Relaxed structures from a DFT study of these cases:
- tricarbonyl(2,3-dimethylbutadiene)ruthenium adsorbed on a full inhibitor layer of ethanol (bound by EtOH → C2H5O* + ½ H2; 6.7 per nm²) on bare TiN(100)
- the reaction Ru(dmbd)(CO)3 → Ru(dmbd)(CO)2* + CO* (Ru(dmbd)(CO)3 = tricarbonyl(2,3-dimethylbutadiene)ruthenium) at a full inhibitor layer of ethanol (bound by EtOH → C2H5O* + ½ H2; 6.7 per nm²) on bare TiN(100)
- the reaction Ru(dmbd)(CO)3 → Ru(CO)3* + dmbd* (Ru(dmbd)(CO)3 = tricarbonyl(2,3-dimethylbutadiene)ruthenium) at a full inhibitor layer of ethanol (bound by EtOH → C2H5O* + ½ H2; 6.7 per nm²) on bare TiN(100)
- the reaction [C2H5O]* + Ru(dmbd)(CO)3 → [C2H5O]Ru(dmbd)(CO)2* + CO (Ru(dmbd)(CO)3 = tricarbonyl(2,3-dimethylbutadiene)ruthenium) at a full inhibitor layer of ethanol (bound by EtOH → C2H5O* + ½ H2; 6.7 per nm²) on bare TiN(100)
- tricarbonyl(2,3-dimethylbutadiene)ruthenium adsorbed on a full inhibitor layer of ethanol (bound by EtOH → C2H5O* + ½ H2; 6.7 per nm²), less one molecule per cell, on bare TiN(100)
- the reaction Ru(dmbd)(CO)3 → Ru(dmbd)(CO)2* + CO* (Ru(dmbd)(CO)3 = tricarbonyl(2,3-dimethylbutadiene)ruthenium) at a full inhibitor layer of ethanol (bound by EtOH → C2H5O* + ½ H2; 6.7 per nm²), less one molecule per cell, on bare TiN(100)
- the reaction Ru(dmbd)(CO)3 → Ru(CO)3* + dmbd* (Ru(dmbd)(CO)3 = tricarbonyl(2,3-dimethylbutadiene)ruthenium) at a full inhibitor layer of ethanol (bound by EtOH → C2H5O* + ½ H2; 6.7 per nm²), less one molecule per cell, on bare TiN(100)
- the reaction [C2H5O]* + Ru(dmbd)(CO)3 → [C2H5O]Ru(dmbd)(CO)2* + CO (Ru(dmbd)(CO)3 = tricarbonyl(2,3-dimethylbutadiene)ruthenium) at a full inhibitor layer of ethanol (bound by EtOH → C2H5O* + ½ H2; 6.7 per nm²), less one molecule per cell, on bare TiN(100)

They can include metastable forms and reference structures, such as a clean host or a free molecule. Learned potentials proposed many of the starting structures, and made any amorphous part.

A slab (C22H55N80O11Ti80), relaxed in r2SCAN+rVV10 with the first 80 atoms held:
248
Lattice="13.3585 0 0 0 13.3585 0 0 0 25" pbc="T T F"
N 0 0 6
N 6.679 0 6
Ti 4.676 0.668 6
Ti 11.355 0.668 6
N 2.672 1.336 6
N 9.351 1.336 6
Ti 0.668 2.004 6
Ti 7.347 2.004 6
N 5.343 2.672 6
N 12.023 2.672 6
Ti 3.34 3.34 6
Ti 10.019 3.34 6
N 1.336 4.008 6
N 8.015 4.008 6
Ti 6.011 4.676 6
Ti 12.691 4.676 6
N 4.008 5.343 6
N 10.687 5.343 6
Ti 2.004 6.011 6
Ti 8.683 6.011 6
N 0 6.679 6
N 6.679 6.679 6
Ti 4.676 7.347 6
Ti 11.355 7.347 6
N 2.672 8.015 6
N 9.351 8.015 6
Ti 0.668 8.683 6
Ti 7.347 8.683 6
N 5.343 9.351 6
N 12.023 9.351 6
Ti 3.34 10.019 6
Ti 10.019 10.019 6
N 1.336 10.687 6
N 8.015 10.687 6
Ti 6.011 11.355 6
Ti 12.691 11.355 6
N 4.008 12.023 6
N 10.687 12.023 6
Ti 2.004 12.691 6
Ti 8.683 12.691 6
Ti 0 0 8.112
Ti 6.679 0 8.112
N 4.676 0.668 8.112
N 11.355 0.668 8.112
Ti 2.672 1.336 8.112
Ti 9.351 1.336 8.112
N 0.668 2.004 8.112
N 7.347 2.004 8.112
Ti 5.343 2.672 8.112
Ti 12.023 2.672 8.112
N 3.34 3.34 8.112
N 10.019 3.34 8.112
Ti 1.336 4.008 8.112
Ti 8.015 4.008 8.112
N 6.011 4.676 8.112
N 12.691 4.676 8.112
Ti 4.008 5.343 8.112
Ti 10.687 5.343 8.112
N 2.004 6.011 8.112
N 8.683 6.011 8.112
Ti 0 6.679 8.112
Ti 6.679 6.679 8.112
N 4.676 7.347 8.112
N 11.355 7.347 8.112
Ti 2.672 8.015 8.112
Ti 9.351 8.015 8.112
N 0.668 8.683 8.112
N 7.347 8.683 8.112
Ti 5.343 9.351 8.112
Ti 12.023 9.351 8.112
N 3.34 10.019 8.112
N 10.019 10.019 8.112
Ti 1.336 10.687 8.112
Ti 8.015 10.687 8.112
N 6.011 11.355 8.112
N 12.691 11.355 8.112
Ti 4.008 12.023 8.112
Ti 10.687 12.023 8.112
N 2.004 12.691 8.112
N 8.683 12.691 8.112
Ti 4.676 0.64 10.222
Ti 11.362 0.71 10.216
N 9.349 1.332 10.243
Ti 0.67 2.005 10.221
Ti 7.351 2.007 10.229
N 5.346 2.673 10.246
Ti 3.341 3.333 10.224
Ti 10.024 3.366 10.225
N 1.333 4.021 10.239
Ti 12.651 4.641 10.217
Ti 6.018 4.712 10.222
Ti 2.042 6.041 10.218
Ti 8.678 5.979 10.227
N 0.003 6.668 10.236
Ti 4.667 7.319 10.222
Ti 11.353 7.363 10.223
N 9.346 8.006 10.236
Ti 0.665 8.686 10.222
Ti 7.347 8.682 10.223
N 5.343 9.351 10.245
Ti 3.335 10.009 10.222
Ti 10.021 10.018 10.223
N 1.339 10.699 10.232
Ti 12.681 11.315 10.218
Ti 6.014 11.386 10.221
N 10.683 12.033 10.236
Ti 2.042 12.722 10.212
Ti 8.644 12.657 10.213
N 0.003 13.349 10.236
N 6.677 0.005 10.266
N 2.677 1.343 10.258
N 12.02 2.67 10.264
N 8.013 4.002 10.262
N 4.01 5.337 10.267
N 10.684 5.352 10.267
N 6.682 6.685 10.262
N 2.673 8.021 10.258
N 12.021 9.347 10.255
N 8.011 10.678 10.258
N 4.009 12.016 10.266
Ti 13.353 0.018 12.208
Ti 9.358 1.331 12.215
Ti 5.343 2.669 12.215
Ti 1.33 3.994 12.215
Ti 13.354 6.704 12.206
Ti 9.361 8.027 12.218
Ti 5.34 9.349 12.212
Ti 1.326 10.679 12.21
Ti 10.695 12.005 12.211
N 4.672 0.682 12.317
N 11.35 0.65 12.344
N 0.665 2.004 12.298
N 7.349 1.999 12.301
N 3.335 3.333 12.309
N 10.027 3.325 12.309
N 6.02 4.664 12.308
N 12.701 4.678 12.318
N 1.988 6.015 12.326
N 8.68 6.017 12.301
N 4.671 7.363 12.311
N 11.363 7.366 12.307
N 0.658 8.688 12.312
N 7.346 8.69 12.308
N 3.333 10.009 12.307
N 10.032 10.016 12.316
N 6.013 11.338 12.306
N 12.696 11.367 12.338
N 1.987 12.693 12.319
N 8.697 12.692 12.323
Ti 10.708 5.337 12.535
Ti 3.992 5.352 12.543
Ti 3.991 12.03 12.541
Ti 2.672 1.346 12.564
Ti 12.026 2.66 12.605
Ti 8.007 4.006 12.563
Ti 6.697 6.678 12.569
Ti 2.672 8.027 12.575
Ti 12.019 9.357 12.601
Ti 8.003 10.67 12.559
Ti 6.693 13.355 12.572
O 6.662 0.1 14.379
O 2.541 1.326 14.385
O 12.084 2.637 14.406
O 8.068 3.856 14.37
O 4.038 5.182 14.358
O 10.692 5.543 14.355
O 6.683 6.806 14.368
O 2.565 8.001 14.394
O 12.12 9.422 14.429
O 8.123 10.672 14.373
O 3.995 11.863 14.355
H 10.035 7.481 14.637
H 4.39 3.215 14.804
H 4.319 9.895 14.825
H 0.009 4.927 14.925
H 0.698 9.975 14.872
H 10.014 11.258 14.897
H 0.668 0.819 15.044
H 8.495 1.983 15.085
H 9.842 3.14 15.07
H 1.165 3.564 15.067
H 5.736 4.348 15.129
H 2.059 6.173 15.138
H 0.749 7.377 15.113
H 6.379 8.698 15.076
H 12.534 12.008 15.077
H 1.904 12.895 15.131
H 6.207 1.893 15.249
C 4.646 4.222 15.182
C 10.073 6.503 15.165
C 4.527 10.902 15.227
C 1.728 0.611 15.276
H 4.921 0.668 15.279
C 8.77 3.038 15.267
H 9.036 6.198 15.349
C 1.828 7.23 15.306
H 5.028 7.552 15.292
C 6.121 7.658 15.33
C 13.056 9.926 15.343
H 5.617 11.033 15.277
C 8.98 11.305 15.281
C 6.003 0.82 15.387
H 8.691 12.361 15.361
C 0.305 4.068 15.527
C 12.489 3.119 15.653
C 12.662 11.286 15.888
H 11.645 3.644 16.117
H 11.864 7.039 16.227
H 13.149 9.214 16.174
H 12.744 2.264 16.295
H 11.727 11.221 16.445
H 0.62 4.431 16.509
C 10.85 6.701 16.451
H 2.815 10.869 16.531
C 4.158 4.338 16.612
H 9.29 9.596 16.553
C 8.917 10.619 16.631
C 3.895 11.013 16.6
H 0.081 11.659 16.559
C 2.03 0.998 16.711
C 8.451 3.417 16.701
H 3.077 4.199 16.663
C 6.648 7.334 16.715
C 2.155 7.61 16.735
C 6.479 0.381 16.759
H 7.717 7.542 16.782
H 7.543 0.587 16.888
H 3.082 0.81 16.934
H 1.83 2.057 16.881
H 7.385 3.301 16.908
H 8.723 4.458 16.883
H 6.489 6.279 16.946
H 3.216 7.442 16.932
H 1.935 8.661 16.924
H 6.319 12.669 16.893
H 4.4 5.32 17.023
H 10.911 5.766 17.013
H 7.884 10.585 16.985
H 4.084 11.996 17.036
H 10.369 7.452 17.082
H 4.632 3.576 17.237
H 4.301 10.251 17.271
H 1.421 0.413 17.404
H 9.009 2.785 17.396
H 1.576 7 17.433
H 9.516 11.155 17.371
H 5.931 0.915 17.541
H 6.135 7.939 17.468

A slab (C31H65N80O14RuTi80), relaxed in r2SCAN+rVV10 with the first 80 atoms held:
271
Lattice="13.3585 0 0 0 13.3585 0 0 0 30" pbc="T T F"
N 0 0 6
N 6.679 0 6
Ti 4.676 0.668 6
Ti 11.355 0.668 6
N 2.672 1.336 6
N 9.351 1.336 6
Ti 0.668 2.004 6
Ti 7.347 2.004 6
N 5.343 2.672 6
N 12.023 2.672 6
Ti 3.34 3.34 6
Ti 10.019 3.34 6
N 1.336 4.008 6
N 8.015 4.008 6
Ti 6.011 4.676 6
Ti 12.691 4.676 6
N 4.008 5.343 6
N 10.687 5.343 6
Ti 2.004 6.011 6
Ti 8.683 6.011 6
N 0 6.679 6
N 6.679 6.679 6
Ti 4.676 7.347 6
Ti 11.355 7.347 6
N 2.672 8.015 6
N 9.351 8.015 6
Ti 0.668 8.683 6
Ti 7.347 8.683 6
N 5.343 9.351 6
N 12.023 9.351 6
Ti 3.34 10.019 6
Ti 10.019 10.019 6
N 1.336 10.687 6
N 8.015 10.687 6
Ti 6.011 11.355 6
Ti 12.691 11.355 6
N 4.008 12.023 6
N 10.687 12.023 6
Ti 2.004 12.691 6
Ti 8.683 12.691 6
Ti 0 0 8.112
Ti 6.679 0 8.112
N 4.676 0.668 8.112
N 11.355 0.668 8.112
Ti 2.672 1.336 8.112
Ti 9.351 1.336 8.112
N 0.668 2.004 8.112
N 7.347 2.004 8.112
Ti 5.343 2.672 8.112
Ti 12.023 2.672 8.112
N 3.34 3.34 8.112
N 10.019 3.34 8.112
Ti 1.336 4.008 8.112
Ti 8.015 4.008 8.112
N 6.011 4.676 8.112
N 12.691 4.676 8.112
Ti 4.008 5.343 8.112
Ti 10.687 5.343 8.112
N 2.004 6.011 8.112
N 8.683 6.011 8.112
Ti 0 6.679 8.112
Ti 6.679 6.679 8.112
N 4.676 7.347 8.112
N 11.355 7.347 8.112
Ti 2.672 8.015 8.112
Ti 9.351 8.015 8.112
N 0.668 8.683 8.112
N 7.347 8.683 8.112
Ti 5.343 9.351 8.112
Ti 12.023 9.351 8.112
N 3.34 10.019 8.112
N 10.019 10.019 8.112
Ti 1.336 10.687 8.112
Ti 8.015 10.687 8.112
N 6.011 11.355 8.112
N 12.691 11.355 8.112
Ti 4.008 12.023 8.112
Ti 10.687 12.023 8.112
N 2.004 12.691 8.112
N 8.683 12.691 8.112
Ti 4.666 0.641 10.217
Ti 11.331 0.683 10.249
Ti 0.666 2.002 10.215
Ti 7.363 2.003 10.239
N 5.348 2.671 10.245
Ti 3.341 3.334 10.224
Ti 10.019 3.359 10.24
N 1.33 4.019 10.235
Ti 12.647 4.65 10.212
Ti 6.017 4.708 10.228
Ti 2.046 6.036 10.213
Ti 8.678 5.968 10.232
N 0.004 6.67 10.232
Ti 4.671 7.318 10.225
Ti 11.346 7.359 10.223
N 9.347 8.01 10.237
Ti 0.672 8.685 10.209
Ti 7.351 8.679 10.233
N 5.351 9.35 10.245
Ti 3.35 10.006 10.213
N 1.336 10.698 10.226
Ti 12.65 11.334 10.24
Ti 6.026 11.385 10.223
N 10.68 12.037 10.207
Ti 2.043 12.715 10.202
N 13.355 13.35 10.238
N 6.68 0.006 10.264
N 2.671 1.343 10.253
N 9.347 1.333 10.258
N 12.016 2.668 10.258
N 8.011 4.001 10.267
N 4.011 5.335 10.268
N 10.683 5.349 10.27
N 6.684 6.682 10.268
N 2.678 8.019 10.254
N 12.022 9.349 10.26
Ti 10.023 10.051 10.252
N 8.015 10.682 10.269
N 4.015 12.013 10.26
Ti 8.679 12.663 10.261
Ti 0 0.019 12.212
Ti 5.336 2.664 12.219
Ti 1.33 3.992 12.209
Ti 0.003 6.696 12.195
Ti 9.361 8.031 12.218
Ti 5.347 9.35 12.217
Ti 1.332 10.68 12.198
N 4.652 0.671 12.278
N 11.368 0.68 12.32
Ti 9.348 1.348 12.301
N 0.666 2.005 12.289
N 7.335 2.014 12.295
N 3.329 3.327 12.321
N 10.023 3.348 12.315
N 6.004 4.663 12.307
N 12.709 4.682 12.296
N 1.985 6.014 12.312
N 8.689 6.017 12.325
N 4.673 7.359 12.318
N 11.368 7.362 12.314
N 0.673 8.683 12.288
N 7.347 8.683 12.307
N 3.338 10.008 12.294
N 10.024 9.988 12.311
N 6.025 11.338 12.329
N 12.736 11.357 12.324
Ti 10.708 11.999 12.326
N 1.992 12.687 12.302
N 8.654 12.69 12.335
Ti 2.661 1.337 12.547
Ti 12.052 9.35 12.547
Ti 3.982 12.029 12.534
Ti 6.686 13.341 12.547
Ti 12.022 2.658 12.578
Ti 8.003 4.005 12.614
Ti 3.988 5.349 12.554
Ti 10.713 5.347 12.576
Ti 6.687 6.674 12.581
Ti 2.671 8.03 12.562
Ti 8.009 10.681 12.602
O 3.983 11.84 14.346
O 6.54 0.218 14.358
O 2.488 1.247 14.376
H 5.02 1.586 14.411
O 12.077 2.626 14.369
O 7.972 3.972 14.405
O 3.94 5.211 14.369
O 10.861 5.54 14.386
O 6.645 6.784 14.389
O 2.539 8.003 14.385
O 12.249 9.43 14.38
O 8.168 10.452 14.426
C 10.748 11.967 14.435
O 9.292 1.429 14.531
H 4.44 9.865 14.645
H 8.392 8.44 14.744
H 9.901 9.388 14.712
H 0.573 0.707 14.883
H 6.626 2.179 14.926
H 0.11 4.833 14.853
H 11.328 7.457 14.945
C 5.937 1.328 14.972
H 3.835 3.266 14.99
H 1.221 3.428 14.999
H 0.845 9.684 14.957
H 13.189 11.136 15.029
H 1.805 12.773 14.963
H 1.966 6.179 15.082
H 0.698 7.429 15.095
C 8.857 9.393 15.052
C 4.572 10.846 15.142
C 1.621 0.478 15.165
H 6.233 8.601 15.239
C 13.193 10.048 15.209
H 5.646 11.048 15.233
H 5.388 4.093 15.254
C 4.297 4.216 15.292
C 10.755 6.596 15.308
C 1.773 7.238 15.279
H 4.907 7.419 15.251
H 9.703 6.905 15.363
C 5.991 7.536 15.379
C 0.382 3.968 15.46
C 9.354 0.968 15.596
C 12.538 3.061 15.607
O 10.782 11.965 15.588
H 9.541 4.045 15.685
C 8.485 4.333 15.658
H 8.43 5.423 15.734
H 11.725 3.591 16.117
H 12.79 2.187 16.216
H 4.956 0.118 16.433
C 5.501 1.059 16.396
H 0.716 4.326 16.436
H 2.833 10.616 16.382
C 3.908 10.767 16.501
C 1.822 0.752 16.642
C 8.852 9.476 16.566
H 4.839 1.859 16.73
C 3.846 4.561 16.699
H 12.294 5.94 16.681
C 11.239 6.219 16.696
C 2.121 7.571 16.715
C 12.879 9.764 16.665
H 7.87 2.622 16.843
C 7.749 3.704 16.824
H 6.684 3.935 16.809
H 2.761 4.628 16.751
C 6.426 7.094 16.762
H 2.839 0.491 16.933
H 1.655 1.805 16.879
H 6.208 6.038 16.913
H 7.497 7.238 16.9
H 3.182 7.391 16.89
H 1.913 8.614 16.941
H 12.906 8.691 16.857
H 11.883 10.133 16.911
H 9.378 10.37 16.906
H 4.26 5.512 17.027
H 9.369 8.605 16.976
H 7.839 9.504 16.964
H 6.348 1.009 17.076
H 10.666 5.388 17.114
H 4.315 9.928 17.071
H 4.075 11.679 17.074
C 7.927 12.411 17.094
Ru 9.538 0.017 17.195
H 1.131 0.146 17.235
O 6.94 11.834 17.217
H 0.248 10.25 17.32
H 4.171 3.789 17.401
H 1.547 6.944 17.403
H 11.128 7.076 17.364
H 5.902 7.672 17.53
H 12.343 0.712 17.647
H 8.165 4.105 17.753
C 11.365 0.877 18.085
H 11.138 1.919 18.281
H 12.609 11.986 18.598
C 8.796 1.043 18.863
H 9.219 2.042 18.933
H 7.726 1.031 19.049
C 10.893 13.208 18.966
H 11.232 11.077 19.232
C 11.763 12.028 19.282
C 9.548 13.274 19.397
H 7.835 12.215 20.118
H 9.317 11.254 20.151
H 12.163 12.129 20.296
C 8.911 12.256 20.292
H 9.063 12.529 21.342

A slab (C31H65N80O14RuTi80), relaxed in r2SCAN+rVV10 with the first 80 atoms held:
271
Lattice="13.3585 0 0 0 13.3585 0 0 0 30" pbc="T T F"
N 0 0 6
N 6.679 0 6
Ti 4.676 0.668 6
Ti 11.355 0.668 6
N 2.672 1.336 6
N 9.351 1.336 6
Ti 0.668 2.004 6
Ti 7.347 2.004 6
N 5.343 2.672 6
N 12.023 2.672 6
Ti 3.34 3.34 6
Ti 10.019 3.34 6
N 1.336 4.008 6
N 8.015 4.008 6
Ti 6.011 4.676 6
Ti 12.691 4.676 6
N 4.008 5.343 6
N 10.687 5.343 6
Ti 2.004 6.011 6
Ti 8.683 6.011 6
N 0 6.679 6
N 6.679 6.679 6
Ti 4.676 7.347 6
Ti 11.355 7.347 6
N 2.672 8.015 6
N 9.351 8.015 6
Ti 0.668 8.683 6
Ti 7.347 8.683 6
N 5.343 9.351 6
N 12.023 9.351 6
Ti 3.34 10.019 6
Ti 10.019 10.019 6
N 1.336 10.687 6
N 8.015 10.687 6
Ti 6.011 11.355 6
Ti 12.691 11.355 6
N 4.008 12.023 6
N 10.687 12.023 6
Ti 2.004 12.691 6
Ti 8.683 12.691 6
Ti 0 0 8.112
Ti 6.679 0 8.112
N 4.676 0.668 8.112
N 11.355 0.668 8.112
Ti 2.672 1.336 8.112
Ti 9.351 1.336 8.112
N 0.668 2.004 8.112
N 7.347 2.004 8.112
Ti 5.343 2.672 8.112
Ti 12.023 2.672 8.112
N 3.34 3.34 8.112
N 10.019 3.34 8.112
Ti 1.336 4.008 8.112
Ti 8.015 4.008 8.112
N 6.011 4.676 8.112
N 12.691 4.676 8.112
Ti 4.008 5.343 8.112
Ti 10.687 5.343 8.112
N 2.004 6.011 8.112
N 8.683 6.011 8.112
Ti 0 6.679 8.112
Ti 6.679 6.679 8.112
N 4.676 7.347 8.112
N 11.355 7.347 8.112
Ti 2.672 8.015 8.112
Ti 9.351 8.015 8.112
N 0.668 8.683 8.112
N 7.347 8.683 8.112
Ti 5.343 9.351 8.112
Ti 12.023 9.351 8.112
N 3.34 10.019 8.112
N 10.019 10.019 8.112
Ti 1.336 10.687 8.112
Ti 8.015 10.687 8.112
N 6.011 11.355 8.112
N 12.691 11.355 8.112
Ti 4.008 12.023 8.112
Ti 10.687 12.023 8.112
N 2.004 12.691 8.112
N 8.683 12.691 8.112
Ti 4.669 0.643 10.221
Ti 11.346 0.679 10.244
N 9.349 1.333 10.25
Ti 0.668 2.002 10.215
Ti 7.352 2.004 10.233
N 5.347 2.674 10.244
Ti 3.341 3.33 10.22
Ti 10.025 3.363 10.227
N 1.332 4.02 10.236
Ti 12.653 4.649 10.212
Ti 6.021 4.712 10.225
Ti 2.042 6.041 10.214
Ti 8.677 5.973 10.227
N 0.003 6.67 10.235
Ti 4.67 7.321 10.221
Ti 11.35 7.361 10.223
N 9.348 8.011 10.239
Ti 0.668 8.685 10.217
Ti 7.351 8.681 10.23
N 5.348 9.352 10.244
Ti 3.343 10.005 10.216
N 1.334 10.698 10.231
Ti 12.651 11.328 10.242
Ti 6.02 11.39 10.223
N 10.68 12.036 10.211
Ti 2.041 12.718 10.209
Ti 8.673 12.658 10.245
N 0 13.347 10.238
N 6.678 0.008 10.264
N 2.674 1.342 10.254
N 12.021 2.668 10.257
N 8.013 4.001 10.267
N 4.011 5.337 10.266
N 10.685 5.351 10.264
N 6.684 6.685 10.265
N 2.675 8.02 10.256
N 12.019 9.348 10.262
Ti 10.025 10.048 10.253
N 8.014 10.681 10.266
N 4.011 12.015 10.265
Ti 0.001 0.019 12.213
Ti 9.352 1.345 12.239
Ti 5.339 2.672 12.215
Ti 1.333 3.992 12.209
Ti 0 6.698 12.204
Ti 9.362 8.027 12.218
Ti 5.343 9.347 12.214
Ti 1.325 10.678 12.206
N 4.663 0.683 12.315
N 11.363 0.683 12.325
N 0.672 2.004 12.29
N 7.34 2.003 12.304
N 3.33 3.327 12.301
N 10.031 3.33 12.302
N 6.018 4.666 12.299
N 12.708 4.682 12.307
N 1.99 6.013 12.322
N 8.683 6.018 12.308
N 4.672 7.362 12.314
N 11.365 7.359 12.314
N 0.665 8.684 12.304
N 7.348 8.685 12.308
N 3.333 10.005 12.297
N 10.021 9.993 12.332
N 6.016 11.34 12.306
N 12.719 11.357 12.342
Ti 10.698 12.007 12.311
N 1.991 12.69 12.311
N 8.658 12.704 12.322
Ti 10.711 5.329 12.543
Ti 3.988 5.355 12.52
Ti 3.985 12.025 12.524
Ti 6.683 0 12.568
Ti 2.669 1.343 12.566
Ti 12.036 2.66 12.582
Ti 8.011 4.003 12.593
Ti 6.693 6.681 12.587
Ti 2.671 8.029 12.577
Ti 12.035 9.346 12.585
Ti 7.999 10.685 12.581
O 4.023 5.142 14.338
O 3.993 11.815 14.344
O 6.615 0.082 14.385
O 2.509 1.28 14.386
O 12.113 2.637 14.377
O 8.052 3.894 14.375
O 10.722 5.486 14.366
O 6.653 6.78 14.382
O 2.547 7.987 14.399
O 12.18 9.419 14.416
O 8.07 10.563 14.394
C 10.637 12.204 14.467
H 4.495 3.17 14.639
H 10.384 7.471 14.735
H 4.394 9.828 14.669
H 10.042 2.11 14.821
H 0.619 0.758 14.99
H 8.447 1.28 14.952
H 0.038 4.9 14.963
H 13.086 11.161 15.013
H 1.845 12.818 15.033
H 1.165 3.513 15.098
C 4.679 4.164 15.097
H 5.759 4.357 15.07
H 1.996 6.141 15.068
H 0.709 7.376 15.084
H 8.339 8.657 15.088
H 0.747 9.711 15.067
C 4.559 10.815 15.143
C 1.675 0.527 15.229
H 4.833 0.6 15.24
H 9.086 6.352 15.23
C 10.176 6.486 15.186
H 9.77 9.701 15.152
H 5.644 10.981 15.211
C 1.784 7.195 15.276
C 8.68 9.682 15.299
C 13.085 10.086 15.257
C 5.91 0.732 15.402
H 6.129 1.81 15.367
C 9.131 1.998 15.415
H 4.934 7.123 15.415
H 6.103 8.456 15.412
C 6.002 7.362 15.481
C 12.475 3.098 15.644
C 8.461 3.349 15.594
C 0.31 4.026 15.557
O 10.598 12.395 15.588
H 11.621 3.629 16.08
H 9.149 4.053 16.077
H 7.582 3.259 16.247
H 12.697 2.233 16.284
H 9.432 1.589 16.383
H 2.837 10.605 16.412
H 3.105 3.871 16.545
C 4.166 4.121 16.52
H 0.62 4.366 16.549
H 11.875 6.555 16.505
C 3.909 10.784 16.513
C 10.788 6.464 16.573
C 1.953 0.835 16.686
C 2.107 7.505 16.724
C 12.716 9.888 16.714
C 8.334 10.064 16.723
C 6.324 0.182 16.761
H 6.568 5.779 16.837
C 6.599 6.868 16.785
H 6.209 12.458 16.799
H 2.997 0.614 16.919
H 1.771 1.885 16.914
H 7.64 7.179 16.886
H 3.165 7.32 16.919
H 7.256 9.985 16.889
H 11.711 10.269 16.906
H 8.639 11.094 16.916
H 7.356 0.436 16.994
H 4.311 5.084 17.015
H 1.888 8.544 16.966
H 12.74 8.83 16.976
H 4.05 11.734 17.033
H 4.712 3.363 17.086
H 10.548 5.539 17.101
H 4.335 9.981 17.121
H 10.411 7.302 17.165
H 1.32 0.224 17.334
H 1.519 6.863 17.385
H 8.84 9.409 17.437
H 0.058 10.422 17.361
H 5.603 0.602 17.512
H 6.039 7.268 17.635
H 7.27 11.28 18.808
O 7.498 3.999 18.91
C 6.955 2.983 18.952
H 8.58 13.172 19.156
Ru 6.089 1.353 19.34
C 4.33 2.014 19.291
H 5.561 11.267 19.264
O 3.254 2.415 19.392
C 6.575 11.429 19.631
C 7.908 0.223 19.904
C 6.768 12.784 20.243
H 6.781 10.656 20.379
H 8.402 0.822 20.66
H 4.161 11.954 20.716
C 5.763 0.02 21.048
C 6.028 1.395 21.439
C 4.506 12.673 21.458
H 3.705 0.033 21.635
H 6.996 1.656 21.857
H 5.207 1.919 21.919
H 4.67 12.129 22.395
